Relaxed structures: In0.125Al0.0625Ga0.8125As/In0.125Al0.3125Ga0.5625As0.75P0.25 on GaAs(001)

Each layer is strained to the substrate's lattice, and an alloy is one quasirandom cell.

Bulk In0.125Al0.3125Ga0.5625As0.75P0.25, strained in its (001) plane (5 Al, 12 As, 9 Ga, 2 In and 4 P atoms), relaxed in r2SCAN+rVV10:
32
Lattice="7.9917 0 0 0 7.9917 0 0 0 11.3213" pbc="T T T"
In 7.972 0.005 0.692
Ga 4.023 4.031 0.656
Al 7.965 3.991 0.677
Ga 4.02 7.956 0.668
As 2.001 3.93 2.045
As 2.1 0.065 2.135
As 5.989 4.024 2.137
As 5.899 7.965 2.223
Ga 2.023 2.013 3.555
Ga 5.973 2.017 3.55
In 2.006 5.977 3.649
Ga 5.975 5.976 3.647
As 4.004 2.007 4.988
As 7.986 1.989 4.965
P 4.093 5.992 5.069
P 7.885 5.999 5.052
Ga 4.016 4.026 6.357
Ga 7.969 4.027 6.366
Ga 4.056 7.966 6.394
Al 7.93 7.954 6.402
As 2.018 4.019 7.75
As 5.972 4.005 7.782
As 2.005 7.968 7.765
P 5.985 7.982 7.793
Al 2.021 2.006 9.142
Ga 5.972 1.965 9.118
Al 2.062 5.986 9.209
Al 5.932 6.028 9.179
As 7.977 2.085 10.487
As 7.984 5.904 10.504
As 4.016 1.99 10.582
P 4.006 6.002 10.603

A superlattice of the two layers (8 Al, 42 As, 33 Ga, 7 In and 6 P atoms), relaxed in r2SCAN:
96
Lattice="7.9917 0 0 0 7.9917 0 0 0 34.2592" pbc="T T T"
Ga 7.972 4.008 0.74
In 7.983 7.982 0.726
Ga 4.013 4.023 0.811
Ga 4.015 7.967 0.763
As 1.981 4.005 2.182
As 6.01 3.974 2.209
As 2.084 7.987 2.246
As 5.917 0.021 2.266
Al 2.008 2.012 3.621
Ga 2.007 5.982 3.635
Ga 5.989 5.982 3.601
Ga 5.984 2.01 3.666
As 4.019 5.981 5.028
As 7.972 5.996 5.019
As 0.01 1.996 5.05
As 3.985 2.008 5.066
Ga 4.014 4.012 6.452
Ga 7.972 4.012 6.453
Ga 4.015 7.973 6.453
Ga 7.974 7.976 6.455
As 2.008 4.082 7.808
As 1.998 7.901 7.824
As 5.996 0.002 7.909
As 5.98 3.994 7.894
In 2.017 2.004 9.333
Ga 5.981 2.008 9.334
Ga 2.015 5.981 9.312
Ga 5.985 5.984 9.32
As 0.007 5.913 10.701
As 7.9 2.084 10.804
As 3.998 6.004 10.766
As 4.091 1.98 10.87
Ga 4.011 4.019 12.203
Ga 7.977 4.027 12.243
Ga 4.019 7.96 12.264
In 7.985 7.964 12.275
As 2.024 3.993 13.63
As 5.968 4.032 13.654
As 2.105 7.987 13.77
As 5.901 7.964 13.795
Al 2.037 2.035 15.114
Ga 5.946 2.044 15.085
Ga 2.043 5.948 15.114
Ga 5.951 5.953 15.159
As 7.974 2.105 16.431
As 0.011 5.891 16.473
As 4.01 2.028 16.578
As 3.987 5.967 16.616
Ga 4.02 0.013 17.99
In 7.97 0.014 17.954
Ga 4.006 3.986 18.045
Al 7.974 3.982 17.976
As 2.081 0.083 19.433
As 1.974 3.916 19.391
As 6.008 4.016 19.459
As 5.915 7.975 19.522
Ga 2.003 2.003 20.89
Ga 5.989 2.014 20.87
In 1.999 5.991 20.948
Ga 5.979 5.982 20.95
As 4.006 2.005 22.291
As 7.982 1.987 22.3
P 4.091 5.996 22.365
P 7.885 6.004 22.36
Ga 4.015 4.03 23.657
Ga 7.968 4.036 23.679
Ga 4.057 7.965 23.695
Al 7.929 7.951 23.713
As 2.019 4.021 25.057
As 5.97 4.007 25.088
As 2.004 7.968 25.064
P 5.986 7.979 25.09
Al 2.017 2.002 26.44
Ga 5.975 1.957 26.413
Al 2.059 5.992 26.506
Al 5.935 6.034 26.475
As 7.975 2.076 27.791
As 7.982 5.914 27.806
As 4.016 1.977 27.865
P 4.007 6.016 27.883
Ga 4.028 4.035 29.218
In 7.971 0.004 29.335
Al 7.957 3.992 29.284
Ga 4.02 7.953 29.29
As 2.023 3.936 30.602
As 5.96 4.025 30.719
As 2.109 0.061 30.773
As 5.887 7.959 30.863
Ga 2.058 2.053 32.136
Ga 5.938 2.04 32.153
In 2.032 5.938 32.248
Ga 5.944 5.945 32.265
As 0.008 2.098 33.472
As 3.993 2.028 33.638
P 7.89 5.887 33.597
P 4.084 5.969 33.733
